Relaxed point defects in GaIn7Al8As16 (P-4)

Each is one defect in a periodic cell, named by the atoms that it adds and removes. Nearby atoms may have rearranged, and its site needn't be the most stable one. Unless it was free, the lattice is the bulk crystal's, which may come from another functional.

One interstitial As atom (Al32As65Ga4In28, charge +2, atomic moments summing to 0.5 μB), relaxed in r2SCAN:
129
Lattice="11.7217 0 0 0 11.7217 0 0 0 23.3808" pbc="T T T"
Al 2.935 2.925 -0.001
Al 8.796 8.784 0
As 1.556 1.39 1.357
As 7.416 1.391 1.355
As 4.315 4.461 1.358
As 10.169 4.468 1.356
As 7.418 7.248 1.36
As 1.556 7.251 1.357
As 4.309 10.326 1.351
As 10.177 10.322 1.357
In 0.003 2.932 2.806
In 5.872 2.931 2.818
Al 2.934 5.856 2.832
Al 8.795 5.858 2.844
In 0 8.781 2.818
In 5.861 8.79 2.804
Al 2.934 11.717 2.833
Al 8.798 11.719 2.828
As 4.394 1.319 4.3
As 10.255 1.326 4.291
As 1.461 4.547 4.297
As 7.334 4.538 4.312
As 4.404 7.174 4.29
As 10.257 7.176 4.314
As 1.472 10.397 4.301
As 7.335 10.395 4.287
Al 5.876 -0.001 5.732
In 2.936 2.945 5.734
In 2.928 8.768 5.735
Al 11.714 11.718 5.734
In 8.814 2.938 5.761
Al 5.871 5.871 5.76
Al 11.72 5.852 5.771
In 8.773 8.779 5.754
As 1.273 1.507 7.211
As 7.174 1.464 7.225
As 4.535 4.415 7.229
As 1.316 7.33 7.248
As 4.62 10.185 7.203
As 10.391 10.269 7.219
As 10.428 4.382 7.266
As 7.176 7.322 7.261
In 2.958 11.713 8.459
Al 5.948 3.022 8.626
Al 11.621 8.742 8.641
In 2.936 5.875 8.718
In 8.804 5.857 8.712
In 8.776 11.718 8.693
Al 0.009 2.933 8.753
Al 5.885 8.766 8.758
As 10.204 1.648 10.186
As 4.498 1.658 10.213
As 1.478 4.253 10.205
As 7.328 4.253 10.212
As 4.391 7.479 10.214
As 10.255 7.478 10.217
As 1.431 10.025 10.218
As 7.367 10.082 10.202
As 2.627 0.29 11.319
Al 8.772 2.942 11.701
Al 2.935 3.043 11.722
In 0.018 5.871 11.684
In 5.859 5.869 11.69
Al 2.954 8.736 11.738
Al 8.782 8.761 11.706
In 5.975 11.689 11.726
In 11.484 11.717 11.724
As 10.076 4.439 13.14
As 7.515 1.476 13.204
As 4.275 4.414 13.209
As 1.624 7.299 13.194
As 7.47 7.314 13.176
As 4.269 10.249 13.2
As 10.055 10.189 13.245
As 1.568 1.51 13.302
In 5.878 2.924 14.681
Al 2.94 5.859 14.68
Al 8.78 5.872 14.667
In 0.025 8.76 14.689
In 5.885 8.764 14.7
Al 2.955 11.699 14.732
Al 8.778 11.714 14.694
In 11.571 3.051 14.767
As 4.429 1.303 16.149
As 1.469 4.561 16.149
As 7.326 4.556 16.135
As 4.413 7.147 16.145
As 10.269 7.149 16.135
As 10.258 1.28 16.155
As 1.46 10.398 16.15
As 7.318 10.41 16.152
In 2.938 2.916 17.597
In 8.782 2.928 17.605
Al 5.87 5.849 17.641
Al 11.72 5.86 17.647
In 2.943 8.773 17.6
In 8.802 8.78 17.593
Al 0.017 11.712 17.649
Al 5.868 11.709 17.651
As 1.329 1.48 19.08
As 7.186 1.477 19.083
As 4.541 4.368 19.075
As 10.404 4.366 19.078
As 1.325 7.34 19.08
As 7.188 7.341 19.073
As 4.542 10.226 19.08
As 10.404 10.231 19.074
In 2.934 5.853 20.538
In 8.793 5.856 20.537
In 2.936 11.713 20.54
In 8.797 11.713 20.541
Al 0.005 2.925 20.559
Al 5.862 2.926 20.556
Al 0.004 8.788 20.556
Al 5.868 8.783 20.557
As 4.46 1.541 22.018
As 10.321 1.54 22.02
As 1.406 4.312 22.022
As 7.265 4.312 22.017
As 4.461 7.401 22.018
As 10.322 7.402 22.016
As 1.404 10.173 22.018
As 7.268 10.17 22.023
Al 8.793 2.928 23.378
Ga 0.001 5.86 23.375
Ga 5.864 5.857 23.375
Al 2.931 8.787 23.376
Ga 0.003 11.719 23.375
Ga 5.863 11.72 23.373

One interstitial As atom (Al32As65Ga4In28, charge -2, atomic moments summing to 0.5 μB), loosely relaxed in r2SCAN:
129
Lattice="11.7217 0 0 0 11.7217 0 0 0 23.3808" pbc="T T T"
Ga 5.864 5.841 -0.001
Al 2.932 8.769 0.006
As 1.556 1.328 1.266
As 7.347 1.402 1.276
As 10.125 4.508 1.277
As 10.203 10.262 1.274
As 4.306 4.446 1.36
As 1.549 7.246 1.372
As 7.386 7.248 1.365
As 4.292 10.302 1.366
In 10.979 2.201 2.302
Al 8.806 0.007 2.654
Al 2.918 0.012 2.84
Al 8.808 5.87 2.844
In 5.864 2.912 2.859
Al 2.914 5.821 2.862
In 5.798 8.731 2.903
In 0.001 8.797 2.872
As 7.328 10.361 4.247
As 4.393 1.321 4.342
As 7.348 4.551 4.312
As 1.449 10.462 4.327
As 4.324 7.141 4.367
As 10.279 7.166 4.351
As 1.561 4.571 4.456
As 11.546 2.665 4.694
As 9.507 0.604 4.845
Al 0.064 0.261 5.724
Al 5.941 0.024 5.777
In 8.939 3.031 5.76
Al 5.9 5.883 5.812
In 2.919 8.855 5.826
In 8.874 8.875 5.808
In 3.025 2.971 5.903
Al 0.07 5.888 5.862
As 7.185 1.557 7.286
As 1.328 7.397 7.34
As 7.224 7.375 7.27
As 4.604 10.285 7.277
As 10.555 10.301 7.293
As 1.427 1.477 7.406
As 4.655 4.428 7.356
As 10.436 4.489 7.399
In 8.829 0.022 8.662
In 2.966 5.892 8.734
Al 5.898 8.811 8.747
In 3.019 0.004 8.821
Al 5.907 2.929 8.826
Al 0.044 2.961 8.79
In 8.812 5.936 8.809
Al 0.019 8.833 8.828
As 10.262 1.637 10.222
As 4.421 7.511 10.233
As 7.381 10.127 10.208
As 4.441 1.643 10.306
As 1.524 4.269 10.251
As 7.371 4.27 10.268
As 10.28 7.53 10.3
As 1.528 10.108 10.28
In 0.019 0.023 11.668
In 5.922 -0.001 11.699
Al 2.953 2.947 11.733
Al 8.829 2.944 11.711
In 0.032 5.871 11.695
In 5.877 5.879 11.689
Al 2.97 8.795 11.733
Al 8.803 8.832 11.726
As 1.635 1.466 13.18
As 7.523 1.471 13.188
As 4.26 4.425 13.189
As 10.129 4.416 13.182
As 1.651 7.324 13.191
As 7.498 7.337 13.18
As 4.277 10.278 13.185
As 10.123 10.296 13.184
Al 2.947 0.006 14.649
In 0.012 2.93 14.631
In 5.879 2.934 14.625
Al 8.806 5.87 14.648
In 0.014 8.8 14.624
In 5.876 8.794 14.642
Al 8.816 0.013 14.665
Al 2.945 5.865 14.667
As 4.426 1.306 16.111
As 10.286 1.312 16.124
As 1.46 4.553 16.11
As 7.325 4.564 16.112
As 4.424 7.167 16.121
As 10.285 7.168 16.11
As 1.462 10.426 16.113
As 7.329 10.424 16.112
In 2.932 2.925 17.548
Al 0.006 0 17.61
In 8.794 2.93 17.556
Al 0.006 5.847 17.598
Al 5.87 5.858 17.61
In 2.934 8.79 17.551
In 8.798 8.79 17.551
Al 5.872 11.715 17.604
As 1.325 1.485 19.048
As 7.185 1.481 19.046
As 4.532 4.373 19.039
As 10.405 4.367 19.047
As 1.33 7.327 19.031
As 7.19 7.346 19.048
As 4.55 10.226 19.042
As 10.399 10.235 19.046
Al 5.838 2.915 20.514
Al 11.72 2.922 20.538
In 8.785 5.842 20.507
In 2.935 5.857 20.521
Al 5.864 8.782 20.538
Al 11.708 8.755 20.497
In 2.928 11.703 20.495
In 8.785 11.714 20.523
As 1.433 10.095 21.932
As 4.424 1.541 21.974
As 10.322 1.528 21.996
As 1.4 4.319 21.999
As 7.23 4.306 21.96
As 4.465 7.394 22.01
As 10.308 7.391 21.975
As 7.249 10.171 22.006
Al 8.764 2.95 23.333
Ga 0.056 11.638 23.279
Al 2.909 2.921 23.37
Ga -0.001 5.867 23.369
Al 8.77 8.748 23.356
Ga 5.795 11.708 23.358

One interstitial Ga atom (Al32As64Ga5In28, charge +3), relaxed in r2SCAN:
129
Lattice="11.7217 0 0 0 11.7217 0 0 0 23.3808" pbc="T T T"
As 1.553 1.388 1.334
As 4.301 4.468 1.35
As 7.421 7.253 1.349
As 10.169 10.332 1.335
As 7.409 1.39 1.352
As 10.168 4.478 1.359
As 1.553 7.243 1.359
As 4.312 10.33 1.353
Al 8.803 0.001 2.81
In 0.003 2.922 2.774
In 5.864 2.942 2.79
Al 2.936 5.854 2.837
Al 8.786 5.867 2.838
In 5.859 8.778 2.79
In 11.718 8.798 2.775
Al 2.92 11.72 2.81
As 4.393 1.301 4.291
As 10.243 1.338 4.285
As 1.443 4.529 4.308
As 7.315 4.551 4.303
As 4.407 7.17 4.303
As 10.278 7.193 4.308
As 1.48 10.382 4.285
As 7.328 10.42 4.29
Al 0.001 -0.001 5.669
In 8.79 2.95 5.739
In 3.06 3.029 5.688
In 8.66 8.692 5.689
In 2.934 8.771 5.739
Al 5.861 0 5.752
Al 0 5.861 5.776
Al 5.861 5.86 5.777
As 7.125 1.522 7.206
As 10.386 4.414 7.234
As 1.337 7.308 7.234
As 4.597 10.2 7.206
As 1.29 1.451 7.277
As 4.57 4.411 7.301
As 7.151 7.308 7.301
As 10.431 10.268 7.274
In 3.14 0.003 8.703
Al 11.703 3.047 8.735
In 2.921 5.859 8.743
In 8.803 5.862 8.743
Al 0.021 8.675 8.735
In 8.582 11.718 8.703
Al 5.875 2.942 8.765
Al 5.847 8.779 8.764
Ga 11.718 -0.001 8.861
As 10.231 1.604 10.176
As 1.472 4.248 10.232
As 7.359 4.236 10.222
As 4.364 7.486 10.223
As 10.252 7.474 10.232
As 1.492 10.118 10.176
As 4.42 1.648 10.252
As 7.302 10.073 10.251
In 5.861 0 11.727
Al 2.931 2.947 11.712
In 0 5.86 11.712
In 5.862 5.861 11.713
Al 8.792 8.775 11.711
Al 8.736 2.966 11.8
Al 2.984 8.754 11.8
In 0.001 -0.001 11.914
As 7.475 1.444 13.201
As 1.654 1.499 13.216
As 4.242 4.402 13.172
As 10.117 4.401 13.189
As 1.604 7.32 13.189
As 7.481 7.32 13.171
As 10.069 10.222 13.216
As 4.247 10.276 13.2
Al 8.786 0.003 14.701
In 5.851 2.941 14.673
In 11.714 2.943 14.701
Al 2.937 5.857 14.668
Al 8.785 5.864 14.668
In 0.007 8.779 14.702
In 5.871 8.78 14.672
Al 2.937 11.718 14.7
As 4.411 1.308 16.135
As 10.27 1.301 16.138
As 1.463 4.565 16.133
As 7.313 4.561 16.122
As 4.409 7.16 16.121
As 10.259 7.156 16.133
As 1.453 10.42 16.138
As 7.311 10.412 16.135
Al 0 -0.001 17.641
Al 5.861 -0.001 17.633
In 2.931 2.931 17.588
In 8.785 2.936 17.58
Al 0 5.861 17.631
Al 5.861 5.86 17.626
In 2.937 8.786 17.58
In 8.791 8.789 17.588
As 1.323 1.487 19.072
As 7.184 1.489 19.064
As 4.541 4.376 19.066
As 10.398 4.373 19.063
As 1.324 7.348 19.063
As 7.181 7.345 19.066
As 4.538 10.232 19.064
As 10.399 10.233 19.072
In 8.79 0.003 20.521
Al 5.862 2.931 20.544
Al 11.719 2.934 20.544
In 2.931 5.862 20.52
In 8.791 5.859 20.52
Al 0.002 8.787 20.545
Al 5.86 8.79 20.544
In 2.932 11.717 20.521
As 4.457 1.544 22.007
As 10.313 1.549 22.01
As 1.404 4.318 22.008
As 7.265 4.317 22.014
As 4.457 7.404 22.013
As 10.318 7.403 22.009
As 1.408 10.172 22.011
As 7.265 10.177 22.007
Ga 0 0 23.343
Ga 5.861 -0.001 23.353
Al 2.932 2.931 23.359
Al 8.788 2.937 23.374
Ga 0 5.86 23.357
Ga 5.861 5.861 23.362
Al 2.934 8.784 23.374
Al 8.79 8.79 23.359

One interstitial Ga atom (Al32As64Ga5In28, charge +1), relaxed in r2SCAN:
129
Lattice="11.7217 0 0 0 11.7217 0 0 0 23.3808" pbc="T T T"
As 10.056 4.577 1.24
As 1.527 1.384 1.341
As 7.402 1.385 1.348
As 4.326 10.303 1.323
As 4.308 4.46 1.353
As 1.551 7.234 1.352
As 7.386 7.266 1.351
As 10.159 10.309 1.354
In 11.545 3.05 2.646
In 5.866 2.932 2.819
Al 2.93 5.84 2.845
In 11.694 8.741 2.81
In 5.847 8.781 2.838
Al 2.966 11.649 2.82
Al 8.769 11.697 2.831
Al 8.743 5.889 2.858
As 4.411 1.33 4.345
As 10.223 1.319 4.306
Ga 1.447 1.551 4.325
As 1.469 4.497 4.32
As 7.327 4.528 4.323
As 4.387 7.163 4.32
As 10.241 7.157 4.322
As 1.46 10.315 4.324
As 7.324 10.385 4.316
In 8.784 2.932 5.822
Al 11.714 5.836 5.795
Al 5.899 5.893 5.788
In 2.945 8.748 5.833
In 8.793 8.784 5.802
Al 11.674 11.645 5.834
Al 5.876 11.699 5.809
In 3.1 3.055 5.985
As 1.33 1.456 7.29
As 7.168 1.459 7.281
As 10.416 4.38 7.281
As 1.296 7.305 7.278
As 7.187 7.341 7.279
As 4.561 10.234 7.276
As 10.386 10.223 7.315
As 4.662 4.506 7.396
In 8.794 5.855 8.746
Al 5.905 2.914 8.801
Al 11.718 2.924 8.766
In 2.908 5.897 8.805
Al 0.001 8.764 8.774
Al 5.867 8.784 8.766
In 2.951 11.691 8.764
In 8.773 11.718 8.772
As 4.394 1.613 10.224
As 10.253 1.609 10.225
As 1.473 4.225 10.228
As 7.361 4.235 10.246
As 4.397 7.495 10.248
As 10.247 7.465 10.23
As 1.473 10.083 10.223
As 7.329 10.089 10.236
Al 2.934 2.918 11.707
Al 8.807 2.918 11.719
In 11.719 5.847 11.696
In 5.864 5.85 11.696
Al 2.93 8.79 11.72
Al 8.791 8.778 11.709
In -0.001 11.705 11.689
In 5.857 11.71 11.699
As 1.619 1.446 13.162
As 7.482 1.448 13.167
As 4.238 4.393 13.165
As 10.105 4.393 13.177
As 1.619 7.309 13.167
As 7.482 7.309 13.171
As 4.234 10.262 13.176
As 10.098 10.253 13.166
In 0.002 2.919 14.629
In 5.86 2.921 14.627
Al 2.928 5.852 14.646
In 5.859 8.783 14.627
In 11.718 8.781 14.628
Al 8.789 11.712 14.646
Al 8.79 5.852 14.651
Al 2.925 11.717 14.652
As 4.406 1.298 16.108
As 10.266 1.298 16.105
As 1.444 4.553 16.105
As 7.305 4.552 16.107
As 4.405 7.158 16.104
As 10.267 7.157 16.109
As 1.445 10.411 16.106
As 7.305 10.414 16.105
In 2.919 2.923 17.539
In 8.784 2.924 17.542
In 2.925 8.783 17.541
In 8.786 8.788 17.539
Al 5.852 5.855 17.599
Al 11.715 5.854 17.603
Al 5.854 11.715 17.602
Al 11.717 11.719 17.596
As 1.315 1.482 19.047
As 7.173 1.486 19.045
As 4.521 4.367 19.036
As 10.391 4.365 19.048
As 1.314 7.345 19.046
As 7.174 7.348 19.039
As 4.53 10.226 19.046
As 10.391 10.238 19.035
Al 5.835 2.926 20.513
Al 11.712 2.923 20.525
In 2.921 5.854 20.493
In 8.778 5.857 20.488
Al 5.852 8.784 20.523
Al 11.712 8.801 20.509
In 2.921 11.712 20.497
In 8.782 11.717 20.491
As 4.44 1.539 21.997
As 10.302 1.542 22
As 1.393 4.312 21.998
As 7.232 4.318 21.975
As 4.446 7.396 21.994
As 10.299 7.425 21.971
As 1.398 10.167 21.999
As 7.259 10.173 21.989
Ga 5.862 -0.001 23.337
Al 8.741 2.921 23.326
Ga 0.003 5.904 23.305
Ga 11.694 11.697 23.344
Al 2.928 2.935 23.364
Ga 5.85 5.86 23.355
Al 2.92 8.773 23.357
Al 8.776 8.79 23.361

One interstitial Al atom (Al33As64Ga4In28, charge +3), relaxed in r2SCAN:
129
Lattice="11.7217 0 0 0 11.7217 0 0 0 23.3808" pbc="T T T"
As 1.546 1.398 1.355
As 7.408 1.396 1.354
As 4.305 4.469 1.354
As 10.161 4.475 1.356
As 1.549 7.256 1.356
As 7.414 7.252 1.357
As 4.306 10.328 1.355
As 10.164 10.331 1.354
Al 2.925 0.001 2.826
Al 8.785 0.002 2.829
In 5.86 2.935 2.807
In 11.713 2.939 2.807
Al 2.927 5.861 2.831
Al 8.787 5.863 2.845
In 5.86 8.786 2.806
In 11.712 8.79 2.806
As 4.388 1.321 4.293
As 10.241 1.329 4.297
As 7.319 4.54 4.309
As 1.451 4.557 4.301
As 4.4 7.168 4.3
As 10.254 7.186 4.31
As 1.462 10.403 4.293
As 7.331 10.394 4.297
Al 5.861 0 5.728
Al 11.711 0.004 5.728
In 2.929 2.947 5.72
In 2.921 8.777 5.719
In 8.788 2.94 5.757
Al 5.861 5.856 5.77
Al 11.71 5.87 5.771
In 8.785 8.785 5.759
As 1.26 1.521 7.208
As 7.152 1.459 7.236
As 4.59 10.205 7.207
As 10.42 10.268 7.236
As 4.532 4.381 7.252
As 10.407 4.393 7.253
As 1.317 7.347 7.251
As 7.162 7.333 7.253
In 2.924 0.001 8.469
In 8.786 0.003 8.667
Al 5.898 2.957 8.672
Al 11.709 2.951 8.733
In 2.925 5.864 8.693
In 8.786 5.866 8.692
Al 5.861 8.777 8.733
Al 11.676 8.773 8.673
As 10.195 1.658 10.172
As 7.312 4.238 10.2
As 1.462 4.256 10.193
As 4.385 7.474 10.194
As 10.259 7.494 10.202
As 7.374 10.072 10.172
As 4.347 1.572 10.258
As 1.499 10.159 10.262
Al 2.927 0.008 11.607
In 11.503 0.012 11.685
Al 2.915 3.047 11.711
Al 8.769 2.953 11.688
In 0.006 5.879 11.662
In 5.842 5.852 11.662
Al 2.93 8.683 11.712
Al 8.8 8.778 11.689
In 6.066 11.717 11.685
As 10.086 4.434 13.127
As 7.484 7.296 13.127
As 1.611 1.442 13.151
As 7.505 1.51 13.213
As 4.254 4.42 13.19
As 1.593 7.312 13.191
As 10.063 10.221 13.214
As 4.235 10.286 13.152
Al 8.784 0.004 14.672
In 5.85 2.952 14.683
In 11.593 3.036 14.738
Al 2.924 5.866 14.656
Al 8.785 5.865 14.662
In 5.979 8.696 14.739
In 11.717 8.78 14.684
Al 2.924 0.004 14.754
As 4.411 1.323 16.142
As 10.263 1.291 16.133
As 1.463 4.56 16.126
As 7.316 4.568 16.125
As 4.386 7.171 16.125
As 10.254 7.162 16.126
As 1.438 10.407 16.143
As 7.308 10.439 16.135
In 2.918 2.932 17.61
In 8.78 2.941 17.597
Al 5.861 5.865 17.632
Al 11.709 5.865 17.633
In 2.93 8.797 17.61
In 8.79 8.789 17.597
Al 0.004 0.006 17.65
Al 5.844 0.002 17.651
As 1.319 1.487 19.081
As 7.18 1.485 19.067
As 4.532 4.385 19.064
As 10.396 4.378 19.067
As 1.318 7.344 19.065
As 7.176 7.351 19.067
As 4.532 10.24 19.081
As 10.392 10.243 19.067
In 8.787 0.003 20.544
Al 5.856 2.936 20.549
In 2.926 5.864 20.542
In 8.785 5.863 20.535
Al 11.716 8.791 20.549
In 2.927 0.003 20.552
Al 11.714 2.935 20.558
Al 5.859 8.792 20.558
As 4.457 1.55 22.017
As 10.314 1.548 22.018
As 1.398 4.318 22.016
As 7.258 4.318 22.012
As 4.454 7.407 22.017
As 10.315 7.406 22.011
As 1.396 10.176 22.015
As 7.261 10.177 22.017
Ga 5.859 0.001 23.374
Ga 11.718 0.001 23.374
Al 2.926 2.933 23.377
Al 8.785 2.935 23.378
Ga 5.859 5.863 23.374
Ga 11.719 5.864 23.374
Al 2.925 8.792 23.377
Al 8.789 8.791 23.377

One interstitial In atom (Al32As64Ga4In29, charge +3), loosely relaxed in r2SCAN:
129
Lattice="11.7217 0 0 0 11.7217 0 0 0 23.3808" pbc="T T T"
As 1.557 1.392 1.333
As 7.417 1.394 1.345
As 4.308 4.472 1.348
As 7.423 7.257 1.347
As 4.314 10.335 1.347
As 10.174 10.338 1.335
As 10.173 4.476 1.355
As 1.557 7.252 1.352
Al 2.925 0.004 2.807
Al 8.805 0.006 2.807
In 0.009 2.925 2.775
In 5.876 2.945 2.783
Al 2.939 5.865 2.828
Al 8.793 5.867 2.828
In 0.003 8.806 2.773
In 5.858 8.785 2.784
As 4.406 1.308 4.279
As 10.245 1.344 4.282
As 1.452 4.539 4.295
As 7.319 4.559 4.301
As 4.413 7.172 4.301
As 10.282 7.192 4.294
As 1.487 10.389 4.283
As 7.328 10.42 4.28
Al 0.003 0.005 5.664
Al 5.867 0.005 5.742
In 8.791 2.955 5.733
In 3.086 3.052 5.665
In 8.653 8.68 5.668
In 2.942 8.777 5.734
Al 0.007 5.866 5.763
Al 5.867 5.867 5.781
As 1.328 1.518 7.219
As 7.122 1.529 7.2
As 10.382 4.433 7.223
As 1.352 7.299 7.224
As 4.612 10.201 7.201
As 10.406 10.215 7.222
As 4.582 4.417 7.302
As 7.153 7.314 7.302
In 3.161 0.009 8.691
Al 11.697 3.085 8.732
In 2.93 5.859 8.747
In 8.802 5.87 8.746
Al 0.031 8.645 8.732
In 8.573 11.719 8.689
Al 5.879 2.944 8.769
Al 5.854 8.784 8.769
In 0.011 0.007 8.918
As 10.168 1.686 10.211
As 7.358 4.245 10.228
As 1.477 4.257 10.24
As 4.379 7.48 10.229
As 10.254 7.471 10.24
As 1.563 10.039 10.214
As 4.427 1.648 10.256
As 7.307 10.081 10.256
In 5.866 0.002 11.735
Al 2.937 2.949 11.714
In 0.004 5.864 11.722
In 5.867 5.86 11.718
Al 8.794 8.778 11.715
Al 8.711 3.001 11.843
Al 3.026 8.723 11.843
In 0.008 11.718 11.96
As 1.666 1.506 13.231
As 7.469 1.45 13.22
As 4.244 4.404 13.179
As 10.123 4.415 13.212
As 1.609 7.312 13.21
As 7.487 7.321 13.177
As 10.065 10.22 13.232
As 4.265 10.276 13.22
Al 8.787 0.009 14.712
In 5.845 2.943 14.688
In 11.72 2.946 14.713
Al 2.942 5.853 14.684
Al 8.789 5.875 14.684
In 0.011 8.78 14.714
In 5.888 8.782 14.689
Al 2.945 11.718 14.712
As 4.412 1.31 16.149
As 10.274 1.304 16.145
As 1.468 4.563 16.147
As 7.314 4.565 16.128
As 4.417 7.161 16.128
As 10.264 7.163 16.147
As 1.457 10.423 16.144
As 7.32 10.416 16.15
Al 0.004 0.003 17.646
Al 5.865 0.002 17.642
In 2.934 2.932 17.601
In 8.789 2.941 17.583
Al 0.005 5.863 17.639
Al 5.866 5.864 17.635
In 2.943 8.786 17.582
In 8.797 8.794 17.602
As 1.325 1.488 19.078
As 7.189 1.493 19.068
As 4.545 4.379 19.072
As 10.401 4.377 19.066
As 7.186 7.349 19.074
As 1.33 7.352 19.067
As 4.541 10.234 19.068
As 10.405 10.239 19.078
In 2.938 0 20.524
In 8.793 0.008 20.524
Al 0.001 2.938 20.547
Al 5.867 2.934 20.547
In 2.936 5.866 20.524
In 8.796 5.861 20.524
Al 0.008 8.791 20.547
Al 5.863 8.793 20.548
As 4.463 1.547 22.009
As 10.32 1.552 22.01
As 1.407 4.323 22.01
As 7.269 4.32 22.014
As 4.462 7.408 22.014
As 10.323 7.406 22.01
As 1.412 10.177 22.01
As 7.269 10.181 22.008
Ga 0.004 0.003 23.342
Ga 5.865 0.002 23.353
Al 2.936 2.936 23.359
Al 8.795 2.938 23.369
Ga 0.003 5.864 23.359
Ga 5.865 5.864 23.36
Al 2.936 8.791 23.369
Al 8.795 8.794 23.36

One interstitial In atom (Al32As64Ga4In29, charge +1), relaxed in r2SCAN:
129
Lattice="11.7217 0 0 0 11.7217 0 0 0 23.3808" pbc="T T T"
As 10.014 4.616 1.193
As 1.526 1.373 1.304
As 7.399 1.382 1.332
As 1.55 7.228 1.335
As 7.379 7.266 1.343
As 4.336 10.289 1.303
As 4.306 4.451 1.351
As 10.16 10.303 1.356
In 11.489 3.072 2.575
In 5.877 2.93 2.816
Al 2.934 5.845 2.836
In 11.696 8.722 2.807
In 5.847 8.775 2.837
Al 2.982 11.619 2.808
Al 8.754 11.691 2.822
Al 8.73 5.898 2.859
As 10.189 1.316 4.3
In 1.46 1.618 4.326
As 1.469 4.53 4.322
As 7.326 4.53 4.323
As 4.392 7.157 4.318
As 10.236 7.152 4.323
As 1.459 10.281 4.323
As 7.321 10.377 4.313
As 4.445 1.327 4.352
In 8.773 2.931 5.825
Al 11.708 5.842 5.804
Al 5.913 5.905 5.787
In 2.943 8.73 5.834
In 8.792 8.783 5.799
Al 11.66 11.621 5.844
Al 5.889 11.693 5.819
In 3.161 3.089 6.059
As 1.332 1.45 7.325
As 7.169 1.459 7.295
As 10.417 4.372 7.283
As 1.295 7.301 7.291
As 7.196 7.347 7.285
As 4.559 10.228 7.275
As 10.375 10.212 7.331
As 4.708 4.552 7.448
Al 5.92 2.913 8.825
Al 11.719 2.925 8.782
In 2.905 5.911 8.831
In 8.8 5.853 8.75
Al 0.002 8.76 8.784
Al 5.869 8.787 8.769
In 2.96 11.684 8.779
In 8.773 11.719 8.785
As 4.398 1.615 10.233
As 10.253 1.608 10.237
As 1.474 4.227 10.24
As 10.248 7.464 10.239
As 1.474 10.078 10.233
As 7.327 10.089 10.244
As 7.374 4.238 10.262
As 4.404 7.504 10.263
Al 2.935 2.917 11.714
Al 8.813 2.918 11.733
In 11.718 5.848 11.706
In 5.867 5.85 11.703
Al 2.932 8.793 11.732
Al 8.79 8.778 11.714
In 0.004 11.705 11.695
In 5.861 11.712 11.708
As 1.621 1.446 13.167
As 7.484 1.449 13.175
As 4.24 4.393 13.17
As 10.109 4.394 13.186
As 1.62 7.309 13.173
As 7.483 7.31 13.177
As 4.237 10.266 13.184
As 10.099 10.253 13.168
In 0.005 2.918 14.633
In 5.861 2.921 14.632
Al 2.929 5.851 14.648
In 5.859 8.783 14.631
In 11.719 8.782 14.63
Al 8.79 11.711 14.649
Al 8.791 5.853 14.654
Al 2.925 11.719 14.656
As 4.405 1.299 16.109
As 10.266 1.299 16.104
As 1.444 4.552 16.105
As 7.305 4.553 16.108
As 4.405 7.157 16.103
As 10.267 7.158 16.109
As 1.445 10.412 16.107
As 7.305 10.414 16.105
In 2.917 2.922 17.536
In 8.784 2.924 17.539
In 2.925 8.783 17.538
In 8.785 8.787 17.536
Al 5.852 5.855 17.596
Al 11.714 5.852 17.599
Al 5.852 11.713 17.6
Al 11.716 11.72 17.593
As 1.314 1.482 19.044
As 7.17 1.487 19.037
As 4.518 4.367 19.028
As 10.389 4.365 19.044
As 1.313 7.344 19.038
As 7.173 7.348 19.034
As 4.528 10.225 19.043
As 10.389 10.24 19.029
Al 5.83 2.924 20.501
Al 11.709 2.92 20.519
In 2.92 5.854 20.484
In 8.774 5.856 20.482
Al 5.851 8.782 20.518
Al 11.711 8.8 20.496
In 2.917 11.71 20.492
In 8.777 11.717 20.482
As 4.44 1.537 21.985
As 10.295 1.54 21.99
As 1.391 4.31 21.986
As 7.221 4.319 21.962
As 4.445 7.391 21.985
As 10.294 7.432 21.957
As 1.394 10.16 21.987
As 7.261 10.17 21.982
Al 2.927 2.933 23.349
Al 8.726 2.918 23.304
Ga 0.004 5.911 23.279
Al 2.917 8.766 23.343
Ga 5.861 11.72 23.321
Ga 11.684 11.686 23.326
Ga 5.842 5.855 23.351
Al 8.776 8.79 23.359
